Relaxed surfaces of CsLa2CuSe4 (Cmcm)

Miller indices refer to the conventional cell with roughly a = 4.3 Å, b = 15.0 Å, c = 14.8 Å. A slab's termination, or an adsorbate's site, needn't be the most stable one. Unless it was free, the lattice is the bulk crystal's, which may come from another functional.

A (130) slab (8 Cs, 8 Cu, 16 La and 32 Se atoms), relaxed in r2SCAN+rVV10:
64
Lattice="9.9241 0 0 0 14.751 0 0 0 29.4716" pbc="T T F"
Cs 5.889 11.063 8.732
Cu 1.831 11.063 8.923
Se 2.947 8.963 8.979
Se 9.381 11.063 9.037
Se 2.947 13.164 8.979
La 0.166 8.291 9.678
La 0.166 13.835 9.678
Se 7.135 7.4 9.959
Se 7.135 14.726 9.959
La 4.238 0.791 10.228
La 4.238 6.584 10.228
Se 1.382 1.657 10.534
Se 4.697 3.688 10.454
Se 1.382 5.718 10.534
Cs 8.308 3.688 10.632
Cu 2.432 3.688 11.467
Cu 9.011 11.063 11.516
Cs 3.18 11.063 12.094
Se 6.633 11.063 12.256
Se 0.21 9.081 12.454
Se 0.21 13.046 12.454
La 7.274 8.271 12.814
La 7.274 13.855 12.814
Se 4.313 0.007 13.095
Se 4.313 7.369 13.095
La 1.369 0.919 13.4
La 1.369 6.456 13.4
Se 8.476 1.695 13.774
Se 8.476 5.68 13.774
Se 2.023 3.688 13.954
Cs 5.513 3.688 13.974
Cu 9.551 3.688 14.733
Cu 6.197 11.063 14.738
Cs 0.312 11.063 15.498
Se 3.801 11.063 15.517
Se 7.273 9.071 15.697
Se 7.273 13.056 15.697
La 4.455 8.295 16.072
La 4.455 13.832 16.072
Se 1.511 7.382 16.376
Se 1.511 14.744 16.376
La 8.474 0.896 16.658
La 8.474 6.48 16.658
Se 5.614 1.705 17.018
Se 5.614 5.67 17.018
Se 9.115 3.688 17.216
Cs 2.644 3.688 17.377
Cu 6.737 3.688 17.956
Cu 3.393 11.063 18.005
Cs 7.441 11.063 18.84
Se 4.443 9.033 18.938
Se 4.443 13.094 18.938
Se 1.127 11.063 19.017
La 1.586 8.167 19.244
La 1.586 13.96 19.244
Se 8.614 0.025 19.513
Se 8.614 7.351 19.513
La 5.658 0.916 19.794
La 5.658 6.46 19.794
Se 6.368 3.688 20.434
Se 2.877 1.587 20.492
Cu 3.993 3.688 20.549
Se 2.877 5.788 20.492
Cs 9.859 3.688 20.74

A (001) slab (2 Cs, 2 Cu, 4 La and 8 Se atoms), relaxed in r2SCAN+rVV10 with the first 6 atoms held:
16
Lattice="4.3078 0 0 2.1539 7.5323 0 0 0 29.1145" pbc="T T F"
Cs 4.308 1.567 13.549
Cu 2.154 5.032 13.549
Se 4.308 6.328 13.549
Se 2.154 3.617 15.566
La 4.308 5.502 16.35
Se 0 0 17.237
Se 4.308 3.81 8.232
La 2.154 2.122 9.135
Se 4.308 0.045 9.907
La 4.308 5.532 10.684
Se 2.154 3.635 11.559
La 2.154 2.021 18.145
Se 4.308 3.953 18.918
Cu 4.308 2.147 20.539
Cs 2.154 5.964 20.944
Se 2.154 1.254 21.025

A (011) slab (4 Cs, 4 Cu, 8 La and 16 Se atoms), relaxed in r2SCAN+rVV10 with the first 12 atoms held:
32
Lattice="4.3078 0 0 0 21.084 0 0 0 27.579" pbc="T T F"
La 0 1.052 11.789
La 2.154 4.774 12.951
Se 0 19.586 13.212
Cs 0 9.303 13.466
Se 2.154 12.179 13.46
Se 2.154 1.85 13.668
Cu 2.154 20.512 14.119
La 0 14.075 14.218
Se 0 5.604 15.005
Se 2.154 16.146 15.005
La 0 18.217 15.791
Cu 2.154 11.779 15.89
Se 0 6.883 8.118
Cs 2.154 3.668 8.337
La 2.154 8.58 9.031
Se 0 10.828 9.646
Se 2.154 0.43 9.912
Cu 0 6.479 10.536
La 2.154 12.743 10.656
Cs 2.154 17.946 11.03
Se 0 4.104 11.065
Se 0 14.663 11.158
Se 2.154 7.403 11.559
Se 2.154 9.308 16.182
Cs 0 1.803 16.621
Se 2.154 19.93 16.605
Se 0 12.687 16.839
La 2.154 6.257 17.116
La 0 9.997 17.877
Se 2.154 3.885 18.71
Se 0 7.347 18.932
Cu 0 4.888 19.008

A (132) slab (8 Cs, 8 Cu, 16 La and 32 Se atoms), relaxed in r2SCAN+rVV10:
64
Lattice="9.9241 0 0 -4.3146 16.1354 0 0 0 28.0191" pbc="T T F"
Se 2.755 11.255 8.045
Se 1.918 0.528 8.728
Cs 5.444 0.551 8.859
La 0.16 11.62 9.084
Se 0.128 5.906 9.332
Se 8.468 2.314 9.522
La 1.456 3.209 9.549
Se 4.361 4.07 9.643
Cs 3.134 7.868 9.713
Se -2.746 12.079 9.653
La 7.284 4.993 9.751
Cu -0.092 0.346 9.87
Cu -1.016 7.782 10.146
La 4.274 12.614 10.07
Se 6.56 7.771 10.299
Se 1.398 13.436 10.87
Se 0.229 9.571 11.114
Se 4.716 15.109 11.645
Cs -1.656 15.115 11.836
La -2.647 10.127 11.876
La 8.472 1.786 12.433
Se 5.636 0.934 12.464
Se 1.479 2.813 12.539
Se 4.302 10.823 12.48
La 4.458 3.702 12.6
Se 7.312 4.575 12.621
Cu 6.191 6.78 12.562
Cu 2.384 14.872 12.603
Cs 0.34 6.504 13.149
Se 3.795 6.508 13.183
La 1.389 11.544 13.195
Se -1.437 12.085 13.813
Se 7.261 8.26 14.206
La 4.435 8.802 14.824
Se 2.029 13.838 14.836
Cs 5.484 13.842 14.87
La 5.681 0.508 15.42
Cu 3.44 5.473 15.416
Se -1.488 15.77 15.398
Se 8.66 1.397 15.48
Se 1.522 9.523 15.539
Cu -0.366 13.566 15.457
La 1.666 2.425 15.586
Se 4.503 3.276 15.555
La -1.453 10.219 16.143
Cs 7.48 5.23 16.183
Se 1.108 5.237 16.374
Se 5.595 10.775 16.905
Se 4.427 6.91 17.149
Se -0.735 12.574 17.72
La 1.551 7.731 17.949
Cu -3.084 12.563 17.873
Cu 0.306 3.864 18.149
Cs 2.691 12.477 18.306
La -1.46 15.353 18.268
Se 5.778 0.14 18.376
Se -1.354 8.267 18.366
La 8.683 1.001 18.47
Se 1.671 1.896 18.497
Se 5.696 14.439 18.687
La 5.664 8.725 18.935
Cs 4.695 3.659 19.16
Se 8.221 3.682 19.291
Se 3.069 9.09 19.974

A (131) slab (8 Cs, 8 Cu, 16 La and 32 Se atoms), relaxed in r2SCAN+rVV10 with the first 23 atoms held:
64
Lattice="9.9241 0 0 2.8048 15.109 0 0 0 29.422" pbc="T T F"
La 1.371 4.852 12.3
Cs 5.504 1.965 12.385
Se 8.463 3.998 12.529
Se 10.091 11.511 12.718
Cu 9.536 1.83 12.991
La 7.258 12.188 13.285
Se 4.315 12.986 13.783
La 11.296 13.784 14.28
Cu 6.212 9.034 14.574
Se 8.463 14.462 14.848
Se 7.286 6.866 15.037
Cs 10.245 8.899 15.181
La 4.453 6.012 15.265
Se 3.826 8.863 15.346
Se 9.117 1.294 15.411
Se 1.51 5.078 15.379
La 8.491 4.145 15.492
Cs 2.699 1.257 15.577
Se 5.658 3.291 15.721
Se 7.286 10.803 15.91
Cu 6.731 1.123 16.183
La 4.453 11.481 16.477
Se 11.434 12.279 16.975
Se 2.929 8.29 8.454
Cs 5.874 10.343 8.675
Cu 11.721 10.329 8.856
Se 4.742 2.875 8.97
La 10.097 7.465 9.006
Se 9.35 10.305 8.985
Cs 8.244 2.904 9.087
Se 7.164 6.535 9.099
La 4.264 5.668 9.19
Se 1.352 4.777 9.347
Se 2.919 12.361 9.354
Cu 2.729 2.927 10.109
La 10.052 12.87 10.184
Se 7.113 13.609 10.685
La 4.26 14.313 11.102
Cu 8.986 9.745 11.4
Se 8.525 0.061 11.606
Se 10.127 7.609 11.891
Cs 3.167 9.616 11.978
Se 1.962 1.934 12.136
La 7.266 6.731 12.071
Se 6.62 9.578 12.142
Se 4.293 5.836 12.202
La 8.483 13.079 17.495
Cu 3.37 8.268 17.705
Se 4.457 6.135 18.233
Se 5.617 13.791 18.152
La 1.601 5.244 18.358
Se 8.631 4.394 18.473
Cs 7.48 8.108 18.5
Se 6.379 0.618 18.592
La 5.69 3.473 18.588
Cu 4.034 0.653 18.733
Se 11.051 8.104 18.694
Cs 9.809 0.603 19.119
Se 2.89 2.672 19.128
Se 4.467 10.012 19.052
La 11.506 10.871 19.635
Se 8.564 11.489 20.006
La 5.634 12.109 20.51
Se 3.02 12.682 21.365

A (001) slab (4 Cs, 4 Cu, 8 La and 16 Se atoms), relaxed in r2SCAN+rVV10:
32
Lattice="4.3078 0 0 0 15.0646 0 0 0 31.131" pbc="T T F"
Se 2.154 13.857 8.083
Cs 0 1.498 8.309
Cu 0 12.891 8.531
Se 2.154 3.735 10.223
Se 0 11.094 10.154
La 2.154 12.969 10.873
La 0 5.446 11.26
Se 0 0.018 11.865
Se 2.154 7.458 11.949
La 0 9.594 12.692
La 2.154 1.954 12.774
Se 2.154 11.435 13.516
Se 0 3.882 13.624
Se 0 8.727 15.537
Cu 2.154 9.991 15.493
Cs 0 13.494 15.485
Se 2.154 1.195 15.594
Cu 0 2.459 15.638
Cs 2.154 5.962 15.646
Se 2.154 11.414 17.507
Se 0 3.903 17.615
La 2.154 2.062 18.44
La 0 9.486 18.357
Se 0 14.99 19.182
Se 2.154 7.55 19.266
La 2.154 12.978 19.871
La 0 5.437 20.258
Se 0 11.267 20.908
Se 2.154 3.562 20.977
Cu 2.154 5.358 22.6
Cs 2.154 9.03 22.822
Se 0 6.325 23.048

A (151) slab (10 Cs, 10 Cu, 20 La and 40 Se atoms), relaxed in r2SCAN+rVV10 with the first 29 atoms held:
80
Lattice="13.1421 0 0 3.53 14.9562 0 0 0 28.3609" pbc="T T F"
Se 13.45 4.933 12.055
La 12.541 13.196 12.119
Se 15.386 12.371 12.296
Cs 5.184 10.308 12.403
La 3.154 5.655 12.491
Se 3.627 2.781 12.696
Cu 1.119 2.753 12.866
Se 6.082 6.459 13.06
Cu 11.045 10.166 13.255
Se 8.537 10.137 13.425
La 9.011 7.263 13.63
Cs 6.98 2.61 13.718
Se 9.92 0.548 13.825
La 16.296 14.679 14.001
Se 11.856 7.985 14.065
Se 6.082 13.733 14.278
Se 9.92 4.525 14.49
La 9.011 12.788 14.554
Se 11.856 11.963 14.731
Cs 14.796 9.901 14.838
La 12.766 5.248 14.926
Se 13.239 2.374 15.131
Cu 10.731 2.345 15.301
Se 2.552 6.052 15.495
Cu 7.515 9.758 15.69
Se 5.007 9.73 15.86
La 5.481 6.855 16.065
Cs 3.45 2.202 16.153
Se 6.39 0.14 16.26
Se 13.41 6.961 8.426
Se 15.393 10.951 8.574
Cs 1.156 3.537 8.728
Se 4.092 1.315 8.933
La 2.847 8.088 8.897
Se 5.769 8.816 9.019
Cu 4.573 10.866 9.044
La 6.84 0.798 9.488
Se 13.141 14.725 9.622
Se 3.933 5.369 9.667
La 16.012 13.52 9.743
Cs 8.707 10.697 9.76
Se 5.697 12.804 9.778
La 6.679 6.299 10.136
Se 7.179 3.411 10.342
Cu 4.685 3.149 10.433
Se 9.5 6.891 10.788
Cu 14.5 10.562 10.853
La 12.467 7.645 11.031
Se 12.011 10.568 10.989
Cs 10.557 3.114 11.138
La 3.111 0.13 11.406
Se 0.264 0.983 11.368
Se 2.205 8.405 11.725
Se 9.617 14.219 11.911
La 12.759 14.271 16.408
Se 8.298 7.563 16.647
Se 15.678 13.296 16.724
Se 6.421 4.112 16.944
La 5.508 12.416 17.058
La 9.363 4.803 17.222
Cs 11.254 9.451 17.239
Se 8.352 11.539 17.234
Se 9.726 1.97 17.63
Cu 7.249 1.939 17.757
Se 12.177 5.584 17.904
Cu 3.959 9.347 18.13
La 1.889 6.26 18.328
Se 14.607 9.097 18.27
Cs 13.045 1.687 18.643
La 9.312 13.928 18.787
Se 6.469 14.606 18.857
Se 4.716 7.112 19.008
Se 12.16 12.79 18.999
La 14.923 11.745 19.073
Se 2.757 3.636 19.511
Cu 4.009 1.596 19.554
La 5.458 4.329 19.612
Se 4.531 11.227 19.602
Cs 7.377 9.257 19.722
Se 6.334 1.609 20.058

A (152) slab (10 Cs, 10 Cu, 20 La and 40 Se atoms), relaxed in r2SCAN+rVV10 with the first 29 atoms held:
80
Lattice="13.1421 0 0 -6.0821 15.5556 0 0 0 27.5683" pbc="T T F"
Se 6.39 12.672 12.014
Cs 7.736 6.98 12.137
La -3.906 11.83 12.059
Se 8.634 3.075 12.184
Se -0.978 10.853 12.184
Cs 3.45 14.726 12.231
La 1.951 9.876 12.31
Se 4.796 9.034 12.355
La 11.563 3.78 12.873
Cu 0.455 6.706 12.957
Se -2.053 6.651 13.12
Se 12.473 0.941 13.294
Se 1.266 4.426 13.416
Se -3.433 14.272 13.59
La 2.176 1.587 13.837
Cu 7.201 14.217 13.753
La 5.706 11.046 14.4
Se 2.86 11.889 14.355
Se 5.104 2.292 14.525
Cs 4.206 6.196 14.478
Se 8.634 10.069 14.525
Cs -0.08 13.943 14.572
Se 1.266 8.25 14.696
La -1.579 9.092 14.651
La 8.033 2.996 15.214
Cu 10.067 5.922 15.298
Se 7.559 5.867 15.461
Se 8.943 0.158 15.635
Se 10.878 3.642 15.757
La 5.74 5.414 8.354
Se 4.868 8.192 8.395
Se 6.404 2.594 8.628
Se 8.426 6.058 8.61
Se 9.629 0.394 8.862
Cu 7.193 8.095 8.903
La 9.325 3.165 9.274
Cu 7.424 0.594 9.557
Cs -1.881 7.86 9.705
Se -2.99 13.345 9.684
Cs 13.121 0.009 9.762
Se -0.975 3.888 9.934
Se 8.253 9.893 9.95
La 5.431 10.605 10.031
Se 2.516 11.652 10.031
La -0.229 12.738 9.997
La 1.828 4.554 10.649
Cu 3.914 7.517 10.589
Se 1.433 7.429 10.737
Se 2.852 1.752 10.893
Se 4.744 5.26 11.056
Cu -2.432 14.998 11.362
Se 0.115 15.161 11.36
La 5.642 2.46 11.481
Se 6.193 13.468 15.952
Cu 3.702 13.428 16.085
La 11.852 0.822 16.303
La 2.187 10.272 16.748
Se -0.689 11.142 16.732
Se 1.65 1.528 16.757
Cs 0.664 5.303 16.867
Se 5.081 9.235 16.871
Cs -3.606 13.219 16.958
Se -2.222 7.394 17.089
La 8.038 8.321 17.144
La 4.479 2.017 17.404
Cu 6.513 5.168 17.646
Se 4.009 4.895 17.729
Cu 0.444 12.899 17.889
Se 7.242 2.842 18.086
Se -0.724 14.902 18.246
Se 2.751 12.695 18.301
La 8.285 0.055 18.422
La -1.365 9.408 18.901
La 4.352 7.334 18.982
Se 10.989 0.772 19.094
Se 1.538 8.455 19.09
Se -4.015 10.306 19.091
Cs 10.065 4.409 19.24
Se 7.1 6.738 19.426
Cs 6.067 12.641 19.363

A (021) slab (4 Cs, 4 Cu, 8 La and 16 Se atoms), relaxed in r2SCAN+rVV10 with the first 11 atoms held:
32
Lattice="4.3078 0 0 2.1539 16.5629 0 0 0 29.4507" pbc="T T F"
Cu 2.154 7.847 12.376
Se 2.154 16.156 12.43
Se 2.154 10.286 12.718
La 2.154 13.286 12.969
La 4.308 5.138 13.23
Se 2.154 6.694 14.552
Cs 2.154 0.854 14.898
Se 4.308 13.42 15.18
Cs 4.308 9.423 15.462
Se 4.308 3.582 15.808
La 2.154 5.138 17.129
Cs 2.153 13.863 8.253
Cs 2.153 6.643 8.649
Se 2.155 10.139 8.593
Se 2.152 0.29 9.017
La 4.305 1.599 10.491
La 4.309 10.187 10.565
Se 4.308 13.226 10.932
Se 4.306 7.238 11.202
Cu 4.308 15.652 11.16
Se 2.154 3.475 11.689
La 2.155 13.442 17.406
Se 2.154 16.541 17.494
Se 2.152 10.677 17.884
Cu 4.311 2.419 18.011
Se 4.308 6.835 18.429
Se 2.158 2.941 19.211
Cu 4.307 11.267 19.168
La 2.154 0.095 19.332
Se 4.308 13.745 19.458
La 2.155 8.655 19.873
Se 4.309 9.96 21.205

A (132) slab (8 Cs, 8 Cu, 16 La and 32 Se atoms), relaxed in r2SCAN+rVV10:
64
Lattice="9.9241 0 0 -4.3146 16.1354 0 0 0 30.034" pbc="T T F"
La -0.262 15.507 8.648
Se -2.957 15.948 8.883
Se 4.768 1.792 9.781
Cs 8.4 1.742 9.954
Se 2.945 7.196 10.329
Cu 2.379 1.348 10.549
Se 1.429 3.608 10.496
La 4.251 4.606 10.63
Se 7.144 5.364 10.647
Se -0.173 13.544 10.582
La 0.157 6.317 10.741
Cs 5.9 9.174 11.023
Se -0.561 9.081 11.241
Cu 1.8 9.098 11.16
La -2.997 14.285 11.376
Se 4.142 14.72 11.829
Se 2.986 10.893 12.092
La 0.221 11.471 12.814
Cs 5.548 0.265 12.938
Se 2.023 0.432 12.867
La 1.36 3.179 13.443
Cu 9.477 0.039 13.493
Se 8.476 2.297 13.468
Se 4.312 4.122 13.53
Cu -0.918 8.145 13.538
Se -2.817 12.121 13.485
La 7.278 5.085 13.646
Se 0.218 5.941 13.592
Cs 3.177 7.917 14.108
La 4.124 12.786 14.069
Se 6.649 7.851 14.26
Se 1.322 13.377 14.868
Se 0.187 9.619 15.166
Se 4.785 15.145 15.774
Cs -1.667 15.079 15.926
La -2.614 10.21 15.965
Se 5.606 0.92 16.442
La 8.47 1.776 16.388
Se 1.513 2.738 16.504
Cu 6.271 6.821 16.541
Se 4.326 10.875 16.549
Cu 2.428 14.851 16.496
La 4.464 3.681 16.591
Se 7.273 4.564 16.566
Cs 0.276 6.596 17.096
Se 3.801 6.428 17.167
La 1.289 11.524 17.22
Se -1.476 12.102 17.942
Se 7.292 8.276 18.205
La 4.506 8.711 18.658
Se 2.07 13.915 18.793
Cu -0.29 13.897 18.874
Cs 5.533 13.822 19.011
La 5.667 0.544 19.293
Se 8.605 1.496 19.387
La 1.574 2.254 19.404
Se 4.395 3.252 19.538
Cu 3.446 5.513 19.485
Se 1.683 9.451 19.452
Se -1.436 15.8 19.705
Cs 7.348 5.118 20.08
Se 1.056 5.068 20.253
Se 4.467 7.048 21.151
La 1.772 7.488 21.386

A (133) slab (8 Cs, 8 Cu, 16 La and 32 Se atoms), relaxed in r2SCAN+rVV10 with the first 27 atoms held:
64
Lattice="9.9241 0 0 -1.5098 17.7144 0 0 0 29.2136" pbc="T T F"
Se 4.315 2.521 12.246
Se 4.148 13.276 12.41
La 7.258 3.433 12.477
Se 0.167 4.312 12.572
Cu 9.017 6.501 12.921
La 0.138 9.908 12.856
Cs 3.125 6.157 13.439
Se 6.631 6.063 13.58
Se 7.119 10.473 13.607
Se 7.608 14.883 13.635
Cs 1.189 14.789 13.776
Cu 5.222 14.445 14.294
La 4.176 11.038 14.359
Se 4.148 16.634 14.643
La 6.981 17.513 14.738
Se 0.167 7.67 14.805
Se 1.51 0.711 14.969
Se 1.343 11.466 15.133
La 4.453 1.622 15.199
Se 7.286 2.501 15.294
Cu 6.212 4.69 15.644
La 7.258 8.097 15.578
Cs 0.32 4.346 16.161
Se 3.826 4.252 16.302
Se 4.315 8.663 16.33
Se 4.803 13.073 16.358
Cs 8.309 12.979 16.499
Se 4.662 0.854 8.151
Cs 8.188 0.883 8.294
Se 1.317 2.534 9.215
Cu 2.685 0.547 9.301
La -0.168 14.524 9.304
La 4.236 3.434 9.38
Se 7.132 4.235 9.59
Se 2.9 6.114 9.625
Se 7.045 14.987 9.564
La 0.135 5.217 9.835
Cs 5.827 7.944 10.644
Cu 1.779 7.869 10.793
Se -0.596 7.84 10.865
Se -0.174 12.323 10.935
Se 0.5 16.671 10.947
Cs 4.077 16.595 11.025
Cu 7.975 16.202 11.506
La 6.901 12.903 11.783
Se 8.492 0.698 11.878
La 1.348 1.666 12.027
Se 2.93 9.477 12.072
Cu 2.463 13.076 16.457
La 1.201 9.108 17.044
La 4.167 15.729 17.364
Se 7.321 5.825 17.506
Se 1.356 14.826 17.58
Se 7.101 16.701 17.602
Se 8.513 9.691 17.714
La 0.079 17.438 17.765
Se 4.406 0.67 18.029
La 4.581 6.272 18.134
Cu 3.472 2.918 18.392
Cs 7.354 2.445 18.875
Se 1.72 6.85 19.016
Se 1.073 2.358 19.051
Se 4.492 4.16 20.287
La 1.8 4.565 20.566

A (133) slab (12 Cs, 12 Cu, 24 La and 48 Se atoms), relaxed in r2SCAN+rVV10 with the first 27 atoms held:
96
Lattice="9.9241 0 0 -1.5098 17.7144 0 0 0 34.6587" pbc="T T F"
Se 1.51 0.711 14.969
Se 1.343 11.466 15.133
La 4.453 1.622 15.199
Se 7.286 2.501 15.294
Cu 6.212 4.69 15.644
La 7.258 8.097 15.578
Cs 0.32 4.346 16.161
Se 3.826 4.252 16.302
Se 4.315 8.663 16.33
Se 4.803 13.073 16.358
Cs 8.309 12.979 16.499
Cu 2.417 12.635 17.016
La 1.371 9.228 17.082
Se 1.343 14.824 17.366
Se 7.286 5.86 17.527
La 4.176 15.703 17.461
Se 7.119 16.615 17.691
Se 8.463 9.655 17.855
La 0.138 17.526 17.922
Se 4.481 0.691 18.017
La 4.453 6.287 18.301
Cu 3.408 2.88 18.366
Cs 7.44 2.536 18.884
Se 1.021 2.442 19.025
Se 1.51 6.852 19.053
Se 1.998 11.262 19.08
Cs 5.504 11.169 19.222
Se 4.641 0.805 8.169
Cs 8.177 0.873 8.326
Se 1.312 2.503 9.246
La -0.114 14.591 9.326
Cu 2.68 0.512 9.352
La 4.227 3.396 9.381
Se 7.126 4.235 9.598
Se 2.914 6.076 9.613
Se 7.094 15.023 9.598
La 0.144 5.181 9.862
Cs 5.871 7.903 10.57
Se -0.567 7.827 10.841
Cu 1.805 7.831 10.762
Se -0.122 12.355 10.927
Se 0.527 16.677 11.041
Cs 4.093 16.598 11.054
Cu 8.007 16.234 11.55
La 6.972 12.955 11.82
Se 8.479 0.715 11.915
Se 3.001 9.437 12.004
La 1.339 1.672 12.089
Se 4.294 2.532 12.252
Se 4.182 13.265 12.362
La 7.24 3.45 12.479
Se 0.171 4.331 12.625
La 0.241 9.912 12.776
Cu 8.978 6.515 12.934
Cs 3.147 6.152 13.472
Se 6.611 6.071 13.568
Se 7.13 10.47 13.556
Se 7.644 14.942 13.685
Cs 1.26 14.73 13.832
La 4.151 11.022 14.256
Cu 5.172 14.419 14.268
Se 4.161 16.645 14.644
Se 0.158 7.688 14.783
La 6.973 17.551 14.775
Cu -0.367 10.832 19.712
La 8.511 7.389 19.84
Se 8.427 13.002 20.058
Se 4.502 4.017 20.231
La 1.354 13.879 20.165
Se 4.323 14.764 20.419
La 7.265 15.706 20.632
Se 5.68 7.812 20.684
Se 0.147 16.574 20.737
Cu 0.657 1.079 21.102
La 1.667 4.51 21.16
Cs 4.586 0.708 21.6
Se 8.108 0.592 21.69
Se 8.578 5 21.753
Se -0.725 9.499 21.793
Cu 6.854 9.455 21.921
Cs 2.714 9.34 22.124
La 5.531 5.426 22.507
La 8.491 12.138 22.801
Se 1.691 2.195 22.999
Se 5.706 11.184 23.043
Se 1.487 13.085 23.063
La 4.394 13.791 23.192
Se 2.933 6.038 23.265
Se 7.205 14.76 23.474
La 8.847 2.575 23.557
Cu 6.252 16.995 23.809
Cs 0.234 16.504 24.319
Se 6.019 3.181 24.481
Se 3.864 16.432 24.48
Se 8.787 0.496 25.715
La 6.097 0.889 26.027

A (110) slab (6 Cs, 6 Cu, 12 La and 24 Se atoms), relaxed in r2SCAN+rVV10:
48
Lattice="7.8342 0 0 0 14.751 0 0 0 28.143" pbc="T T F"
Se 0.907 11.063 8.136
Se 2.862 1.588 8.73
Se 2.862 5.788 8.73
La 1.279 8.206 8.722
La 1.279 13.921 8.722
Cs 5.276 11.063 9.393
Cu 3.577 3.688 9.61
Cs 0.145 3.688 10.048
Se 6.719 7.483 10.053
Se 6.719 14.644 10.053
Cu 1.232 11.063 10.611
Se 2.626 9.087 11.066
Se 2.626 13.04 11.066
La 4.129 0.884 11.304
La 4.129 6.492 11.304
Se 4.828 3.688 11.639
Se 7.226 11.063 12.346
La 0.162 8.267 12.687
La 0.162 13.86 12.687
Se 1.687 1.685 12.888
Se 1.687 5.691 12.888
Cu 3.002 3.688 13.403
Cs 3.985 11.063 13.734
Se 5.466 0 14.072
Se 5.466 7.376 14.072
Cs 6.946 3.688 14.409
Cu 0.095 11.063 14.74
Se 1.41 9.06 15.255
Se 1.41 13.066 15.255
La 2.935 0.891 15.456
La 2.935 6.484 15.456
Se 3.705 3.688 15.797
Se 6.103 11.063 16.504
La 6.803 8.259 16.839
La 6.803 13.867 16.839
Se 0.471 1.711 17.077
Se 0.471 5.664 17.077
Cu 1.865 3.688 17.532
Se 4.212 0.107 18.091
Se 4.212 7.268 18.091
Cs 2.952 11.063 18.095
Cu 7.354 11.063 18.533
Cs 5.655 3.688 18.75
La 1.818 0.83 19.421
La 1.818 6.545 19.421
Se 0.234 8.964 19.413
Se 0.234 13.163 19.413
Se 2.19 3.688 20.007
